Relaxed structures from a DFT study of ZrCp(NMe2)3 adsorbed on bare monoclinic ZrO2(-111)

They can include metastable forms and reference structures, such as a clean host or a free molecule. Learned potentials proposed many of the starting structures, and made any amorphous part.

A slab (C11H23N3O72Zr37), relaxed in r2SCAN+rVV10 with the first 36 atoms held:
146
Lattice="11.9703 0 0 -4.9808 11.1149 0 0 0 33" pbc="T T F"
O 8.003 3.232 5
O 2.352 6.937 5
O -3.298 10.642 5
O 10.682 0.442 5.446
O 5.032 4.147 5.446
O -0.619 7.852 5.446
O 4.436 0.532 5.537
O -1.214 4.237 5.537
O 5.106 7.942 5.537
O 8.232 0.659 5.926
Zr 9.528 2.347 5.899
O 2.582 4.364 5.926
Zr 3.877 6.052 5.899
O -3.069 8.069 5.926
Zr -1.773 9.757 5.899
O 1.8 2.027 6.142
O 8.12 5.732 6.142
O 2.47 9.437 6.142
Zr 3.832 2.599 6.155
Zr -1.819 6.304 6.155
Zr 4.501 10.009 6.155
Zr 6.307 0.128 6.431
Zr 0.589 0.353 6.428
Zr 0.657 3.833 6.431
Zr 6.909 4.058 6.428
Zr 6.976 7.538 6.431
Zr 1.258 7.763 6.428
O 5.876 2.143 6.948
O 0.226 5.848 6.948
O 6.546 9.553 6.948
O -0.562 2.257 7.149
O 5.758 5.962 7.149
O 0.108 9.667 7.149
O 8.593 3.098 7.498
O 2.943 6.803 7.498
O -2.708 10.508 7.498
O 3.785 2.963 8.132
O -1.873 6.652 8.128
O 4.431 10.391 8.148
O 6.709 0.211 8.518
O 1.038 3.923 8.506
O 7.359 7.607 8.512
O 0.239 0.319 8.735
O 6.567 3.995 8.744
O 0.926 7.723 8.734
Zr -0.109 5.765 9.039
Zr 5.574 2.054 9.064
Zr 6.175 9.504 9.065
O 4.252 0.479 9.178
O -1.409 4.178 9.234
O 4.921 7.874 9.185
Zr -0.274 2.306 9.313
Zr 6.049 5.984 9.275
Zr 0.398 9.708 9.27
Zr 8.608 3.556 9.549
Zr 2.977 7.317 9.506
Zr -2.686 11.032 9.49
O 9.749 1.722 9.62
O 4.096 5.428 9.596
O -1.56 9.139 9.593
Zr 2.81 3.832 9.73
Zr -2.855 7.552 9.719
Zr 8.463 0.143 9.831
O 1.787 1.905 10.052
O 8.115 5.556 10.091
O 2.461 9.313 10.108
O 7.296 1.968 10.349
O 1.651 5.68 10.28
O -4.003 9.409 10.253
O -1.072 6.677 10.629
O 4.559 2.936 10.659
O 5.199 10.32 10.69
O -0.239 2.834 11.329
O 6.07 6.49 11.297
O 0.433 10.246 11.269
O 3.282 7.326 11.63
O -2.384 11.059 11.628
O 8.92 3.57 11.792
O 2.478 3.763 11.846
O -3.208 7.497 11.791
O 8.172 0.112 12
Zr 1.419 1.847 12.324
Zr 7.76 5.545 12.324
Zr 2.061 5.767 12.348
Zr 2.117 9.24 12.331
Zr -3.639 9.482 12.319
O 0.204 0.171 12.492
Zr 7.679 2.078 12.63
Zr 4.5 3.283 12.63
Zr -1.122 7.096 12.576
O 0.918 7.584 12.563
O 6.524 3.873 12.666
O 5.72 1.509 12.84
Zr 5.216 10.668 12.788
Zr -0.558 10.963 12.835
Zr 5.132 7.226 12.895
O 6.437 8.917 12.871
Zr -1.151 3.681 12.984
O 0.158 5.288 12.951
O -2.301 5.574 13.193
O -1.767 9.079 13.235
O 3.911 5.372 13.286
O 3.293 1.746 13.359
O 3.946 9.082 13.358
O 9.682 1.642 13.532
O 0.382 2.619 13.818
O 6.685 6.356 13.794
O 0.917 9.98 13.753
H 6.639 0.109 14.803
H -4.21 10.116 14.824
H 0.592 0.77 14.99
H 8.308 4.508 14.953
N 7.588 2.018 15.112
N 5.771 10.787 15.156
H 5.525 2.391 15.268
N -1.676 3.836 15.323
H 6.534 3.85 15.31
H 5.905 8.688 15.345
C -4.753 10.922 15.351
H 3.271 11.1 15.358
C 7.342 0.616 15.469
H -0.296 5.425 15.502
H 9.393 5.743 15.533
C 6.475 2.811 15.632
C 9.132 4.688 15.637
Zr 9.734 1.713 15.66
H 4.309 9.348 15.724
H 0.387 3.819 15.777
C 5.378 9.531 15.813
C -0.491 4.44 15.948
H -4.462 10.803 16.401
H 6.994 0.508 16.501
H 8.747 4.535 16.65
H 6.422 2.79 16.727
H 5.652 9.513 16.873
H -0.631 4.597 17.023
C 9.234 0.593 17.949
C 10.635 0.702 17.913
H 0.01 2.467 17.929
H 3.691 10.786 17.938
H 6.35 10.999 17.887
C 8.705 1.903 18.047
C 10.979 2.065 17.95
H 7.663 2.162 18.139
C 9.783 2.803 18.069
H 9.711 3.871 18.173

A slab (C11H23N3O72Zr37), relaxed in r2SCAN+rVV10 with the first 36 atoms held:
146
Lattice="11.9703 0 0 -4.9808 11.1149 0 0 0 33" pbc="T T F"
O 8.003 3.232 5
O 2.352 6.937 5
O -3.298 10.642 5
O 10.682 0.442 5.446
O 5.032 4.147 5.446
O -0.619 7.852 5.446
O 4.436 0.532 5.537
O -1.214 4.237 5.537
O 5.106 7.942 5.537
O 8.232 0.659 5.926
Zr 9.528 2.347 5.899
O 2.582 4.364 5.926
Zr 3.877 6.052 5.899
O -3.069 8.069 5.926
Zr -1.773 9.757 5.899
O 1.8 2.027 6.142
O 8.12 5.732 6.142
O 2.47 9.437 6.142
Zr 3.832 2.599 6.155
Zr -1.819 6.304 6.155
Zr 4.501 10.009 6.155
Zr 6.307 0.128 6.431
Zr 0.589 0.353 6.428
Zr 0.657 3.833 6.431
Zr 6.909 4.058 6.428
Zr 6.976 7.538 6.431
Zr 1.258 7.763 6.428
O 5.876 2.143 6.948
O 0.226 5.848 6.948
O 6.546 9.553 6.948
O -0.562 2.257 7.149
O 5.758 5.962 7.149
O 0.108 9.667 7.149
O 8.593 3.098 7.498
O 2.943 6.803 7.498
O -2.708 10.508 7.498
O 3.774 2.986 8.136
O -1.871 6.669 8.147
O 4.45 10.364 8.134
O 6.697 0.206 8.504
O 1.043 3.931 8.517
O 7.371 7.623 8.511
O 0.243 0.309 8.745
O 6.563 4.014 8.738
O 0.914 7.706 8.744
Zr 5.529 2.074 9.034
Zr 6.216 9.463 9.041
Zr -0.107 5.781 9.093
O 4.252 0.477 9.173
O -1.405 4.171 9.192
O 4.904 7.882 9.196
Zr -0.279 2.305 9.306
Zr 6.046 6.008 9.27
Zr 0.396 9.693 9.274
Zr 8.626 3.601 9.508
Zr 2.95 7.28 9.544
Zr -2.682 11.033 9.496
O 9.736 1.71 9.608
O 4.098 5.434 9.622
O -1.552 9.139 9.608
Zr 8.45 0.115 9.739
Zr 2.777 3.868 9.773
Zr -2.811 7.527 9.781
O 1.791 1.92 10.054
O 8.11 5.593 10.073
O 2.458 9.28 10.075
O 7.287 1.969 10.279
O -3.996 9.392 10.284
O 1.629 5.677 10.353
O 4.539 2.928 10.655
O -1.077 6.623 10.718
O 5.237 10.33 10.66
O -0.251 2.82 11.322
O 6.126 6.607 11.263
O 0.44 10.235 11.278
O 8.913 3.612 11.641
O -2.393 11.084 11.611
O 3.22 7.338 11.726
O 8.116 0.042 11.839
O 2.454 3.794 11.906
O -3.172 7.503 11.894
Zr 1.458 1.857 12.316
Zr 7.69 2.051 12.335
Zr 7.764 5.541 12.304
Zr 2.11 9.24 12.347
Zr -3.62 9.521 12.339
O 0.221 0.2 12.642
Zr 4.544 3.303 12.612
O 6.561 3.876 12.587
Zr 2.091 5.751 12.596
Zr 5.188 10.711 12.626
O 0.876 7.548 12.68
Zr -1.173 7.098 12.799
O 5.796 1.553 12.91
Zr 5.179 7.284 12.865
O 6.457 8.981 12.93
Zr -0.507 10.997 12.856
Zr -1.254 3.508 12.989
O 4.107 5.361 13.069
O 9.578 1.635 13.232
O -2.361 5.433 13.243
O -1.743 9.181 13.235
O 3.339 1.731 13.324
O 0.059 5.282 13.394
O 3.989 9.177 13.352
O 0.481 2.718 13.776
O 6.69 6.367 13.779
O 1.02 10.09 13.772
H 2.303 3.363 14.899
H 8.731 6.841 14.944
H 3.87 4.23 15
N 2.161 5.469 15.022
H 8.363 3.226 15.072
H 2.639 7.542 15.069
N -1.139 7.168 15.214
H -0.604 9.202 15.231
N -1.534 3.599 15.319
H 4.021 6.436 15.267
C 2.831 4.203 15.355
H 8.758 4.918 15.372
H -2.771 8.477 15.406
H 10.071 1.533 15.511
C 2.961 6.595 15.516
C 9.034 3.902 15.632
Zr -0.051 5.305 15.559
C -2.55 7.416 15.561
H 0.715 8.138 15.615
H -0.21 2.003 15.722
C -0.356 8.284 15.76
C 10.735 2.295 15.934
H 2.9 4.015 16.429
H 2.922 6.726 16.603
H -2.768 7.188 16.61
H 8.801 3.73 16.69
H -0.559 8.427 16.826
H 10.564 2.318 17.015
H 0.688 3.074 17.777
C 0.423 4.119 17.827
H 2.395 5.134 17.836
C 1.321 5.202 17.847
C -0.882 4.653 17.948
C 0.587 6.394 17.922
H -1.795 4.088 18.022
C -0.782 6.051 17.995
H 1.003 7.388 17.963
H -1.602 6.741 18.107

A slab (C11H23N3O72Zr37), relaxed in r2SCAN+rVV10 with the first 36 atoms held:
146
Lattice="11.9703 0 0 -4.9808 11.1149 0 0 0 33" pbc="T T F"
O 8.003 3.232 5
O 2.352 6.937 5
O -3.298 10.642 5
O 10.682 0.442 5.446
O 5.032 4.147 5.446
O -0.619 7.852 5.446
O 4.436 0.532 5.537
O -1.214 4.237 5.537
O 5.106 7.942 5.537
O 8.232 0.659 5.926
Zr 9.528 2.347 5.899
O 2.582 4.364 5.926
Zr 3.877 6.052 5.899
O -3.069 8.069 5.926
Zr -1.773 9.757 5.899
O 1.8 2.027 6.142
O 8.12 5.732 6.142
O 2.47 9.437 6.142
Zr 3.832 2.599 6.155
Zr -1.819 6.304 6.155
Zr 4.501 10.009 6.155
Zr 6.307 0.128 6.431
Zr 0.589 0.353 6.428
Zr 0.657 3.833 6.431
Zr 6.909 4.058 6.428
Zr 6.976 7.538 6.431
Zr 1.258 7.763 6.428
O 5.876 2.143 6.948
O 0.226 5.848 6.948
O 6.546 9.553 6.948
O -0.562 2.257 7.149
O 5.758 5.962 7.149
O 0.108 9.667 7.149
O 8.593 3.098 7.498
O 2.943 6.803 7.498
O -2.708 10.508 7.498
O 3.764 2.973 8.135
O -1.875 6.654 8.143
O 4.452 10.361 8.128
O 6.688 0.2 8.507
O 1.052 3.925 8.517
O 7.363 7.624 8.513
O 0.253 0.311 8.735
O 6.558 4.028 8.735
O 0.914 7.698 8.742
Zr 6.22 9.477 9.041
Zr 5.524 2.083 9.06
Zr -0.1 5.766 9.056
O 4.251 0.46 9.188
O -1.397 4.182 9.194
O 4.917 7.886 9.219
Zr -0.27 2.302 9.287
Zr 6.044 6.011 9.331
Zr 0.391 9.691 9.271
Zr 8.613 3.622 9.502
Zr 2.97 7.295 9.52
Zr -2.676 11.018 9.511
O 9.754 1.734 9.607
O 4.095 5.437 9.638
O -1.568 9.122 9.583
Zr 8.451 0.144 9.717
Zr 2.825 3.82 9.797
Zr -2.851 7.532 9.756
O 1.776 1.899 10.101
O 8.095 5.601 10.078
O 2.46 9.287 10.065
O 7.322 1.997 10.229
O 1.644 5.676 10.343
O -4.003 9.383 10.293
O 4.512 2.893 10.646
O 5.255 10.383 10.635
O -1.09 6.641 10.682
O -0.237 2.84 11.311
O 0.385 10.141 11.293
O 6.104 6.573 11.363
O -2.386 11.028 11.636
O 8.924 3.667 11.662
O 3.259 7.325 11.708
O 8.1 0.096 11.79
O 2.523 3.785 11.948
O -3.201 7.452 11.872
Zr 7.682 2.072 12.312
O 6.495 3.861 12.3
Zr 7.696 5.523 12.348
Zr 2.076 9.259 12.322
Zr 1.448 1.844 12.37
Zr 2.019 5.776 12.431
Zr -3.611 9.47 12.364
O 0.243 0.175 12.634
Zr 5.197 10.782 12.591
O 5.747 1.476 12.683
Zr 4.557 3.237 12.747
Zr -1.168 7 12.66
O 0.885 7.575 12.69
Zr -1.187 3.554 12.908
O 0.092 5.252 12.926
O 6.459 8.941 12.927
Zr -0.533 10.943 12.885
Zr 5.062 7.391 12.975
O 9.591 1.657 13.222
O 3.975 9.267 13.187
O -1.755 9.06 13.285
O 3.295 1.67 13.364
O -2.387 5.466 13.383
O 3.889 5.451 13.483
O 0.351 2.666 13.808
O 1.025 10.093 13.785
O 6.449 6.046 13.917
H 7.301 2.13 14.607
H 7.46 3.943 14.569
N 5.485 3.199 14.905
C 6.931 3.103 15.014
H 5.459 1.103 15.214
H 1.496 5.704 15.16
N 4.886 7.708 15.305
H 2.466 3.24 15.421
H 7.002 7.79 15.425
H 2.843 8.325 15.405
H 4.012 9.63 15.465
Zr 4.856 5.42 15.568
H 7.933 6.034 15.574
H 6.192 9.355 15.557
H 3.959 1.917 15.688
C 5.037 2.016 15.663
C 6.129 8.29 15.83
C 3.827 8.6 15.785
C 2.203 5.378 15.915
H 7.252 3.056 16.062
C 2.711 4.073 16.065
C 7.837 5.713 16.606
H 5.42 2.045 16.692
H 8.528 4.871 16.762
N 6.467 5.33 16.936
H 6.162 8.226 16.926
H 3.795 8.61 16.882
C 2.687 6.165 16.974
C 3.508 4.058 17.236
H 2.437 7.19 17.165
H 8.184 6.525 17.263
H 4.011 3.201 17.648
C 3.499 5.356 17.788
C 6.523 4.801 18.29
H 7.3 4.025 18.373
H 5.589 4.356 18.612
H 3.998 5.682 18.686
H 6.796 5.586 19.014

A slab (C11H23N3O72Zr37), relaxed in r2SCAN+rVV10 with the first 36 atoms held:
146
Lattice="11.9703 0 0 -4.9808 11.1149 0 0 0 33" pbc="T T F"
O 8.003 3.232 5
O 2.352 6.937 5
O -3.298 10.642 5
O 10.682 0.442 5.446
O 5.032 4.147 5.446
O -0.619 7.852 5.446
O 4.436 0.532 5.537
O -1.214 4.237 5.537
O 5.106 7.942 5.537
O 8.232 0.659 5.926
Zr 9.528 2.347 5.899
O 2.582 4.364 5.926
Zr 3.877 6.052 5.899
O -3.069 8.069 5.926
Zr -1.773 9.757 5.899
O 1.8 2.027 6.142
O 8.12 5.732 6.142
O 2.47 9.437 6.142
Zr 3.832 2.599 6.155
Zr -1.819 6.304 6.155
Zr 4.501 10.009 6.155
Zr 6.307 0.128 6.431
Zr 0.589 0.353 6.428
Zr 0.657 3.833 6.431
Zr 6.909 4.058 6.428
Zr 6.976 7.538 6.431
Zr 1.258 7.763 6.428
O 5.876 2.143 6.948
O 0.226 5.848 6.948
O 6.546 9.553 6.948
O -0.562 2.257 7.149
O 5.758 5.962 7.149
O 0.108 9.667 7.149
O 8.593 3.098 7.498
O 2.943 6.803 7.498
O -2.708 10.508 7.498
O 3.781 2.961 8.138
O -1.874 6.666 8.139
O 4.444 10.384 8.124
O 6.693 0.22 8.508
O 1.044 3.924 8.516
O 7.368 7.615 8.508
O 0.24 0.315 8.743
O 6.568 4.009 8.739
O 0.913 7.715 8.734
Zr 5.542 2.064 9.049
Zr -0.11 5.781 9.046
Zr 6.222 9.482 9.054
O 4.249 0.474 9.202
O -1.401 4.179 9.203
O 4.923 7.876 9.177
Zr -0.282 2.307 9.333
Zr 6.048 5.998 9.28
Zr 0.397 9.706 9.283
Zr 8.622 3.61 9.516
Zr 2.976 7.32 9.511
Zr -2.693 10.994 9.511
O 9.746 1.731 9.638
O 4.092 5.426 9.597
O -1.547 9.135 9.603
Zr 8.454 0.123 9.746
Zr 2.807 3.848 9.743
Zr -2.857 7.558 9.765
O 1.8 1.889 10.059
O 8.111 5.599 10.079
O 2.449 9.303 10.064
O 7.302 1.989 10.306
O 1.648 5.686 10.297
O -3.989 9.391 10.271
O 5.165 10.298 10.621
O 4.57 2.938 10.67
O -1.078 6.658 10.667
O 6.061 6.496 11.296
O 0.451 10.246 11.3
O -0.208 2.873 11.357
O 3.267 7.341 11.643
O 8.938 3.653 11.689
O -2.369 11.056 11.675
O 8.133 0.06 11.866
O 2.472 3.75 11.852
O -3.19 7.516 11.861
O 0.164 0.222 12.231
Zr 1.478 1.794 12.237
Zr 7.744 5.572 12.347
Zr 7.701 2.067 12.379
Zr 2.045 5.762 12.367
Zr 2.129 9.246 12.363
Zr -3.621 9.503 12.455
Zr 4.526 3.305 12.645
O 6.557 3.882 12.639
Zr -1.118 7.054 12.632
O 0.915 7.569 12.635
Zr 5.192 10.697 12.613
O 6.41 8.944 12.729
O 5.789 1.554 12.935
Zr 5.135 7.275 12.893
Zr -0.479 10.958 12.904
Zr -1.253 3.632 12.985
O 0.148 5.216 12.985
O -1.637 9.058 13.226
O 9.579 1.673 13.287
O 3.315 1.751 13.345
O 3.92 5.365 13.255
O -2.34 5.517 13.282
O 3.978 9.137 13.348
O 6.664 6.385 13.794
O 1.045 10.068 13.804
O 0.4 2.482 13.884
H 1.831 0.127 14.627
H 11.079 0.638 14.558
H 2.253 3.849 14.736
C -3.965 10.567 14.892
C 6.618 10.935 15.056
H 8.435 4.288 15.271
N -1.472 3.807 15.384
H 8.797 2.556 15.509
C -3.801 9.315 15.524
H -0.082 5.396 15.573
H -1.791 5.888 15.615
H -2.858 8.801 15.642
C 5.974 9.876 15.73
C 9.104 3.571 15.77
C 2.492 4.077 15.775
Zr 0.027 2.284 15.908
H 3.544 3.8 15.949
C -1.075 5.117 15.928
H 2.425 5.168 15.919
H 4.914 9.824 15.936
C 6.92 8.885 16.001
H 6.726 7.932 16.472
N 1.589 3.37 16.658
H 8.967 3.706 16.849
H -1.061 5.098 17.026
N 10.973 1.596 17.558
H 8.879 1.668 17.621
H 1.058 1.008 17.651
H 9.578 0.093 18.03
C 1.881 3.669 18.046
C 9.713 1.181 18.121
H 6.896 10.857 18.072
C 0.087 0.822 18.152
H 1.853 4.753 18.22
H 2.883 3.319 18.334
H 1.149 3.208 18.709
H 0.256 1.086 19.205
H 9.654 1.423 19.192
